Relaxed structures from a DFT study of C on Ge's site at the 90° Shockley partial in Ge (Fd-3m)

They can include metastable forms and reference structures, such as a clean host or a free molecule. Learned potentials proposed many of the starting structures, and made any amorphous part.

The defect in the dipole's cell (CGe575, charge -2), relaxed in r2SCAN:
576
Lattice="19.6782 -19.7375 0.0104 21.9969 19.7375 -0.0297 0 0 16.0607" pbc="T T T"
Ge 20.51 -16.855 0.018
Ge 22.791 -16.016 0.015
Ge 15.737 -13.569 0.019
Ge 22.699 -13.558 0.013
Ge 18.054 -12.737 0.02
Ge 24.977 -12.689 0.01
Ge 11.009 -10.302 0.016
Ge 18.025 -10.269 0.014
Ge 24.95 -10.248 0.006
Ge 20.348 -9.449 0.012
Ge 20.379 -6.985 0.012
Ge 27.272 -6.988 -0.007
Ge 15.729 -6.154 0.008
Ge 22.705 -6.162 0.007
Ge 29.58 -6.185 0.021
Ge 8.613 -6.144 0.005
Ge 15.835 -3.683 0.009
Ge 3.82 -2.878 0.015
Ge 18.211 -2.877 0.009
Ge 18.527 -0.425 0.01
Ge 1.127 0.415 0.031
Ge 20.861 0.418 -0.009
Ge 35.525 2.814 0.007
Ge 7.676 2.924 -0.007
Ge 21.157 2.87 -0.002
Ge 14.359 3.027 0.013
Ge 30.63 3.561 0.034
Ge 23.504 3.697 -0.003
Ge 37.827 3.702 0.002
Ge 16.664 3.767 0.002
Ge 30.654 6.069 0.01
Ge 16.722 6.203 0.004
Ge 23.614 6.158 -0.005
Ge 32.999 6.927 -0.006
Ge 19.028 7.006 -0.003
Ge 25.957 6.964 -0.001
Ge 25.986 9.436 -0.006
Ge 19.046 9.454 -0.001
Ge 14.455 10.258 0.021
Ge 21.35 10.28 -0.009
Ge 28.317 10.257 0.006
Ge 21.311 12.737 -0.013
Ge 28.29 12.737 -0.012
Ge 16.713 13.511 -0.019
Ge 23.617 13.56 -0.016
Ge 23.513 16.023 -0.018
Ge 3.493 -0.413 0.078
Ge 7.951 0.456 0.066
Ge 14.432 12.686 0.061
Ge 31.91 -2.999 0.153
Ge 13.929 0.647 0.272
Ge 32.475 -0.659 0.681
Ge 11.607 0.654 1.298
Ge 34.784 -0.634 1.725
Ge 11.044 3.007 1.836
Ge 12.196 -6.081 1.948
Ge 12.238 -3.577 1.871
Ge 24.349 0.398 1.937
Ge 8.717 7.072 1.938
Ge 17.049 -16.859 2.026
Ge 19.342 -16.017 2.027
Ge 19.236 -13.559 2.023
Ge 26.126 -13.524 2.002
Ge 14.508 -12.793 2.026
Ge 21.538 -12.732 2.02
Ge 14.506 -10.297 2.013
Ge 21.505 -10.275 2.016
Ge 28.376 -10.244 1.983
Ge 16.844 -9.459 2.025
Ge 30.687 -9.486 2.002
Ge 9.839 -9.441 2.026
Ge 23.807 -9.44 2.017
Ge 30.679 -7.07 2.014
Ge 16.879 -6.979 2.024
Ge 23.836 -6.989 2.014
Ge 9.844 -6.931 2.009
Ge 19.226 -6.167 2.022
Ge 26.145 -6.172 2.005
Ge 5.023 -3.69 2.029
Ge 19.354 -3.7 2.016
Ge 26.245 -3.722 2.005
Ge 35.206 -3.022 2.008
Ge 21.713 -2.878 1.998
Ge 28.553 -2.926 2.002
Ge 7.346 -2.827 2.04
Ge 14.682 -2.808 1.998
Ge 28.808 -0.47 1.961
Ge 21.979 -0.422 1.988
Ge 17.499 0.427 2.042
Ge 39.362 0.414 1.988
Ge 24.666 2.849 1.987
Ge 4.269 2.887 2.015
Ge 17.724 2.883 2.014
Ge 34.175 3.528 2.007
Ge 27.066 3.614 1.98
Ge 20.047 3.705 2.011
Ge 6.512 3.771 1.98
Ge 13.269 3.916 1.989
Ge 27.138 6.103 1.989
Ge 34.166 6.05 1.996
Ge 20.15 6.162 2.006
Ge 13.292 6.325 1.999
Ge 29.496 6.908 2.035
Ge 15.608 7.038 2.012
Ge 22.47 6.99 2.004
Ge 29.51 9.416 2.008
Ge 15.607 9.463 2.024
Ge 22.5 9.453 2.002
Ge 17.899 10.284 2.004
Ge 24.823 10.27 2.002
Ge 17.86 12.727 2.003
Ge 24.794 12.74 1.996
Ge 20.147 13.556 1.996
Ge 27.113 13.578 1.998
Ge 20.023 16.006 1.979
Ge 22.308 16.844 1.984
Ge 22.012 19.307 2
Ge 32.969 -6.285 2.106
Ge 15.184 -0.376 2.085
Ge 4.67 0.436 2.084
Ge 31.718 2.75 2.112
Ge 32.945 -3.865 2.162
Ge 7.084 -0.353 2.191
Ge 31.096 0.345 2.416
Ge 11.75 -0.354 3.602
Ge 35.757 0.349 3.83
Ge 11.128 -2.761 3.907
Ge 38.169 -0.442 3.938
Ge 27.669 0.363 3.947
Ge 9.889 3.859 3.86
Ge 9.873 6.282 3.922
Ge 20.515 -16.852 4.034
Ge 22.794 -16.011 4.033
Ge 15.73 -13.586 4.027
Ge 22.692 -13.56 4.027
Ge 18.049 -12.75 4.03
Ge 24.979 -12.726 4.02
Ge 11.01 -10.307 4.027
Ge 18.023 -10.283 4.026
Ge 24.94 -10.284 4.019
Ge 20.345 -9.46 4.025
Ge 27.231 -9.464 4
Ge 13.337 -9.43 4.015
Ge 20.38 -6.998 4.023
Ge 27.234 -7.038 4.013
Ge 13.354 -6.925 3.985
Ge 29.542 -6.304 4.017
Ge 22.7 -6.167 4.022
Ge 8.678 -6.061 4.027
Ge 15.716 -6.127 4.031
Ge 29.567 -3.901 4.032
Ge 36.322 -3.775 4.044
Ge 22.815 -3.71 4.017
Ge 15.807 -3.645 4.035
Ge 8.668 -3.537 4.015
Ge 3.782 -2.887 4.026
Ge 18.212 -2.865 4.035
Ge 25.135 -2.887 4.013
Ge 3.473 -0.422 4.032
Ge 25.356 -0.434 3.987
Ge 1.145 0.423 4.01
Ge 20.887 0.41 4.036
Ge 28.175 2.792 4.032
Ge 35.493 2.821 3.984
Ge 14.293 2.931 3.978
Ge 21.175 2.865 4.012
Ge 7.626 3.017 4.014
Ge 16.609 3.718 4.016
Ge 23.525 3.686 4.003
Ge 37.814 3.682 3.996
Ge 16.699 6.17 4.018
Ge 23.628 6.154 4.003
Ge 33.002 6.921 4.015
Ge 19.009 6.989 4.01
Ge 25.977 6.951 4.003
Ge 12.159 7.08 4.014
Ge 19.032 9.44 4.009
Ge 26.007 9.438 4
Ge 12.15 9.496 4.023
Ge 14.464 10.244 4.043
Ge 21.337 10.271 4.009
Ge 28.341 10.283 4.01
Ge 21.302 12.729 4.005
Ge 28.336 12.782 3.997
Ge 16.715 13.522 4.024
Ge 23.605 13.552 4.001
Ge 23.481 16.009 3.996
Ge 18.888 16.845 3.999
Ge 18.513 -0.411 4.086
Ge 14.037 0.466 4.059
Ge 30.651 6.069 4.077
Ge 14.447 12.664 4.078
Ge 31.795 -3.009 4.183
Ge 30.613 3.565 4.152
Ge 8.053 0.628 4.296
Ge 31.239 -0.659 4.722
Ge 10.365 0.643 5.336
Ge 28.924 -0.66 5.764
Ge 39.347 0.408 5.945
Ge 10.925 2.987 5.867
Ge 17.021 -16.866 6.039
Ge 19.324 -16.029 6.041
Ge 19.226 -13.568 6.041
Ge 26.124 -13.509 6.042
Ge 14.555 -12.745 6.037
Ge 21.53 -12.742 6.038
Ge 14.53 -10.266 6.019
Ge 21.494 -10.285 6.035
Ge 28.383 -10.254 6.004
Ge 23.797 -9.456 6.027
Ge 30.681 -9.454 6.041
Ge 9.838 -9.448 6.037
Ge 16.862 -9.446 6.033
Ge 16.893 -6.975 6.027
Ge 23.819 -7.009 6.03
Ge 30.677 -7.037 6.046
Ge 9.844 -6.94 6.029
Ge 19.237 -6.166 6.031
Ge 26.125 -6.205 6.024
Ge 12.193 -6.088 6.009
Ge 26.192 -3.771 6.03
Ge 5.008 -3.711 6.019
Ge 19.368 -3.705 6.036
Ge 12.223 -3.586 5.976
Ge 21.725 -2.878 6.045
Ge 35.158 -2.923 6.032
Ge 7.312 -2.824 6.012
Ge 34.892 -0.457 5.955
Ge 22 -0.426 6.04
Ge 24.335 0.411 6.025
Ge 4.273 2.898 6.029
Ge 17.708 2.875 6.024
Ge 24.648 2.862 6.023
Ge 27.028 3.645 6.037
Ge 20.04 3.696 6.014
Ge 34.319 3.659 6.032
Ge 6.522 3.794 6.042
Ge 13.231 3.762 6.001
Ge 27.124 6.124 6.027
Ge 34.233 6.136 6.019
Ge 13.26 6.212 6.017
Ge 20.145 6.159 6.015
Ge 15.574 6.993 6.029
Ge 22.47 6.979 6.011
Ge 8.732 7.052 5.958
Ge 15.59 9.431 6.048
Ge 22.499 9.443 6.011
Ge 29.501 9.441 6.025
Ge 17.89 10.251 6.022
Ge 24.823 10.258 6.007
Ge 17.863 12.694 6.019
Ge 24.789 12.727 6.003
Ge 20.143 13.556 6.013
Ge 27.106 13.559 6.003
Ge 20.03 16.013 6.02
Ge 22.317 16.849 6.012
Ge 22.034 19.318 5.982
Ge 32.976 -6.269 6.09
Ge 32.943 -3.849 6.142
Ge 28.492 -3.031 6.058
Ge 14.637 -2.811 6.065
Ge 6.805 -0.384 6.125
Ge 4.501 0.431 6.065
Ge 17.326 0.43 6.093
Ge 31.997 2.792 6.141
Ge 29.472 6.95 6.054
Ge 14.898 -0.34 6.195
Ge 32.617 0.382 6.438
Ge 10.227 -0.386 7.611
Ge 10.85 -2.799 7.911
Ge 27.98 0.27 7.905
Ge 36.038 0.379 7.929
Ge 9.892 3.851 7.909
Ge 20.509 -16.855 8.049
Ge 22.79 -16.016 8.046
Ge 22.698 -13.558 8.044
Ge 24.976 -12.689 8.041
Ge 11.01 -10.301 8.047
Ge 18.025 -10.268 8.046
Ge 24.95 -10.247 8.037
Ge 13.345 -9.454 8.029
Ge 20.348 -9.448 8.045
Ge 27.249 -9.425 8.013
Ge 13.376 -6.965 8.002
Ge 20.38 -6.985 8.044
Ge 27.271 -6.986 8.034
Ge 15.73 -6.154 8.036
Ge 22.705 -6.161 8.042
Ge 8.613 -6.144 8.035
Ge 36.27 -3.79 8.042
Ge 8.525 -3.666 8.021
Ge 15.836 -3.683 8.034
Ge 3.82 -2.878 8.045
Ge 18.21 -2.877 8.035
Ge 18.527 -0.425 8.039
Ge 25.541 -0.442 7.973
Ge 38.34 -0.436 7.99
Ge 20.86 0.419 8.019
Ge 28.231 2.76 8.014
Ge 35.528 2.817 8.042
Ge 7.676 2.924 8.025
Ge 21.156 2.87 8.026
Ge 14.359 3.027 8.045
Ge 23.504 3.697 8.027
Ge 37.83 3.704 8.034
Ge 16.663 3.767 8.031
Ge 30.655 6.073 8.047
Ge 16.722 6.203 8.036
Ge 23.614 6.159 8.024
Ge 9.866 6.274 7.968
Ge 33.001 6.93 8.025
Ge 19.028 7.006 8.026
Ge 25.957 6.965 8.027
Ge 12.154 7.077 8.024
Ge 25.986 9.437 8.021
Ge 12.139 9.509 8.047
Ge 19.046 9.454 8.029
Ge 21.35 10.28 8.02
Ge 28.317 10.257 8.035
Ge 21.311 12.737 8.019
Ge 28.29 12.737 8.018
Ge 16.712 13.514 8.019
Ge 23.617 13.56 8.014
Ge 23.514 16.023 8.014
Ge 18.855 16.833 8.03
Ge 15.738 -13.567 8.051
Ge 18.055 -12.735 8.051
Ge 29.581 -6.188 8.05
Ge 22.855 -3.702 8.063
Ge 25.209 -2.885 8.07
Ge 3.493 -0.413 8.109
Ge 1.127 0.415 8.062
Ge 7.95 0.456 8.097
Ge 30.631 3.568 8.082
Ge 14.454 10.258 8.056
Ge 14.431 12.686 8.086
Ge 29.608 -3.753 8.157
Ge 31.914 -2.989 8.183
Ge 13.928 0.647 8.301
Ge 32.48 -0.648 8.711
Ge 11.606 0.652 9.329
Ge 34.784 -0.625 9.756
Ge 12.236 -3.577 9.899
Ge 11.045 3.006 9.868
Ge 26.13 -13.515 10.034
Ge 14.505 -10.297 10.044
Ge 21.507 -10.275 10.048
Ge 28.379 -10.231 10.018
Ge 23.809 -9.438 10.049
Ge 23.829 -6.992 10.048
Ge 9.844 -6.931 10.039
Ge 26.136 -6.176 10.046
Ge 12.196 -6.081 9.977
Ge 21.682 -2.874 10.043
Ge 14.679 -2.81 10.023
Ge 21.971 -0.42 10.02
Ge 24.342 0.402 9.97
Ge 39.367 0.418 10.022
Ge 4.271 2.892 10.046
Ge 17.724 2.883 10.043
Ge 24.661 2.854 10.021
Ge 34.178 3.531 10.041
Ge 27.056 3.635 10.02
Ge 20.045 3.706 10.038
Ge 6.515 3.778 10.012
Ge 13.271 3.908 10.026
Ge 27.134 6.117 10.023
Ge 34.166 6.052 10.027
Ge 20.15 6.163 10.034
Ge 13.296 6.316 10.042
Ge 15.609 7.039 10.045
Ge 22.47 6.992 10.032
Ge 8.72 7.083 9.972
Ge 29.509 9.421 10.039
Ge 22.5 9.454 10.031
Ge 17.902 10.282 10.037
Ge 24.823 10.274 10.028
Ge 17.86 12.725 10.037
Ge 24.795 12.743 10.025
Ge 20.148 13.556 10.029
Ge 27.115 13.579 10.027
Ge 20.038 16.007 10.023
Ge 22.319 16.847 10.021
Ge 22.016 19.311 10.034
Ge 17.052 -16.856 10.058
Ge 19.345 -16.014 10.058
Ge 19.238 -13.557 10.055
Ge 14.508 -12.792 10.057
Ge 21.54 -12.73 10.051
Ge 16.842 -9.46 10.056
Ge 9.84 -9.44 10.056
Ge 30.665 -9.414 10.073
Ge 16.876 -6.979 10.054
Ge 30.648 -6.971 10.098
Ge 32.965 -6.281 10.126
Ge 19.221 -6.167 10.052
Ge 5.027 -3.689 10.058
Ge 19.333 -3.701 10.051
Ge 26.311 -3.739 10.101
Ge 35.142 -3.017 10.081
Ge 7.349 -2.827 10.069
Ge 28.846 -0.559 10.061
Ge 15.183 -0.38 10.112
Ge 4.671 0.439 10.115
Ge 17.496 0.427 10.069
Ge 29.494 6.915 10.068
Ge 15.609 9.466 10.058
Ge 32.857 -3.869 10.229
Ge 7.085 -0.353 10.221
Ge 31.725 2.747 10.151
Ge 28.689 -3.065 10.367
Ge 31.109 0.337 10.46
Ge 11.75 -0.356 11.632
Ge 11.129 -2.762 11.938
Ge 35.756 0.355 11.859
Ge 9.89 3.861 11.89
Ge 24.974 -10.237 12.049
Ge 13.335 -9.431 12.045
Ge 27.277 -9.394 12.032
Ge 13.352 -6.926 12.016
Ge 27.297 -6.944 12.044
Ge 22.796 -3.712 12.047
Ge 8.669 -3.537 12.046
Ge 25.115 -2.895 12.043
Ge 25.349 -0.439 12.014
Ge 38.168 -0.438 11.968
Ge 1.151 0.43 12.042
Ge 27.658 0.373 11.964
Ge 35.497 2.824 12.016
Ge 14.298 2.919 12.008
Ge 21.169 2.869 12.041
Ge 7.626 3.02 12.044
Ge 16.611 3.717 12.046
Ge 23.517 3.694 12.031
Ge 37.817 3.685 12.027
Ge 16.702 6.169 12.048
Ge 23.625 6.16 12.033
Ge 9.874 6.284 11.952
Ge 33 6.92 12.046
Ge 19.012 6.986 12.04
Ge 25.971 6.969 12.03
Ge 12.156 7.089 12.045
Ge 19.037 9.437 12.039
Ge 26.004 9.45 12.03
Ge 21.34 10.27 12.04
Ge 28.34 10.288 12.041
Ge 21.304 12.728 12.036
Ge 28.337 12.785 12.028
Ge 23.607 13.552 12.031
Ge 23.494 16.01 12.027
Ge 18.881 16.849 12.028
Ge 20.524 -16.842 12.064
Ge 22.804 -15.996 12.064
Ge 15.73 -13.585 12.058
Ge 22.708 -13.54 12.058
Ge 18.049 -12.75 12.061
Ge 24.997 -12.692 12.051
Ge 11.008 -10.308 12.058
Ge 18.022 -10.283 12.057
Ge 20.343 -9.46 12.055
Ge 20.373 -6.999 12.053
Ge 22.691 -6.168 12.052
Ge 8.679 -6.059 12.057
Ge 15.713 -6.128 12.061
Ge 29.547 -5.927 12.06
C 29.57 -3.879 12.081
Ge 36.314 -3.775 12.074
Ge 15.793 -3.646 12.066
Ge 3.792 -2.885 12.057
Ge 18.191 -2.863 12.065
Ge 3.477 -0.42 12.063
Ge 18.506 -0.411 12.116
Ge 20.877 0.415 12.065
Ge 14.039 0.457 12.09
Ge 28.168 2.8 12.058
Ge 30.649 6.07 12.107
Ge 12.147 9.51 12.053
Ge 14.463 10.253 12.072
Ge 14.438 12.673 12.107
Ge 16.71 13.521 12.054
Ge 31.476 -3.142 12.202
Ge 30.608 3.565 12.181
Ge 8.054 0.63 12.326
Ge 31.203 -0.714 12.738
Ge 10.365 0.643 13.366
Ge 28.907 -0.702 13.739
Ge 28.615 -3.14 13.765
Ge 10.926 2.985 13.896
Ge 14.526 -10.271 14.05
Ge 28.387 -10.242 14.031
Ge 30.662 -9.39 14.035
Ge 30.652 -6.948 14.035
Ge 26.115 -6.213 14.045
Ge 12.192 -6.089 14.04
Ge 26.258 -3.791 13.995
Ge 12.221 -3.586 14.01
Ge 35.092 -2.925 14.019
Ge 7.315 -2.823 14.044
Ge 34.883 -0.459 13.977
Ge 24.322 0.417 14.043
Ge 39.347 0.41 13.974
Ge 24.64 2.868 14.048
Ge 20.04 3.697 14.047
Ge 27.014 3.671 14.047
Ge 13.234 3.754 14.026
Ge 27.118 6.142 14.049
Ge 34.226 6.127 14.049
Ge 13.265 6.202 14.034
Ge 20.146 6.159 14.047
Ge 22.471 6.981 14.044
Ge 8.735 7.061 13.985
Ge 22.5 9.444 14.043
Ge 17.894 10.249 14.049
Ge 24.823 10.26 14.04
Ge 17.864 12.69 14.044
Ge 24.79 12.729 14.035
Ge 20.143 13.556 14.041
Ge 27.107 13.561 14.035
Ge 20.04 16.015 14.038
Ge 22.325 16.852 14.036
Ge 22.035 19.321 14.011
Ge 17.024 -16.864 14.069
Ge 19.326 -16.028 14.072
Ge 19.227 -13.567 14.07
Ge 26.128 -13.501 14.07
Ge 14.55 -12.751 14.067
Ge 21.532 -12.74 14.067
Ge 21.497 -10.285 14.064
Ge 23.799 -9.455 14.056
Ge 9.838 -9.447 14.068
Ge 16.858 -9.449 14.063
Ge 16.888 -6.977 14.058
Ge 23.811 -7.012 14.058
Ge 9.844 -6.94 14.06
Ge 32.974 -6.267 14.129
Ge 19.231 -6.167 14.062
Ge 32.854 -3.853 14.125
Ge 5.012 -3.71 14.051
Ge 19.347 -3.706 14.061
Ge 21.695 -2.875 14.06
Ge 14.634 -2.812 14.1
Ge 21.989 -0.424 14.065
Ge 4.503 0.434 14.096
Ge 17.325 0.43 14.126
Ge 4.276 2.903 14.059
Ge 17.708 2.874 14.056
Ge 34.31 3.646 14.06
Ge 6.525 3.8 14.071
Ge 15.575 6.994 14.057
Ge 29.47 6.954 14.082
Ge 15.592 9.433 14.074
Ge 29.5 9.444 14.056
Ge 6.806 -0.384 14.155
Ge 14.898 -0.342 14.228
Ge 31.989 2.761 14.156
Ge 32.595 0.335 14.45
Ge 10.227 -0.386 15.642
Ge 10.849 -2.798 15.945
Ge 27.953 0.289 15.868
Ge 9.893 3.85 15.937
Ge 27.25 -9.426 16.041
Ge 13.376 -6.966 16.033
Ge 36.265 -3.794 16.015
Ge 22.856 -3.703 16.046
Ge 29.604 -3.747 15.994
Ge 25.21 -2.888 16.022
Ge 25.527 -0.442 15.983
Ge 38.332 -0.436 16.014
Ge 36.028 0.375 15.955
Ge 28.223 2.772 15.998
Ge 9.866 6.273 15.993
Ge 12.155 7.074 16.024
Ge 12.142 9.505 16.023
Ge 18.85 16.833 16.03
Ge 13.344 -9.455 16.06
Ge 8.524 -3.666 16.054
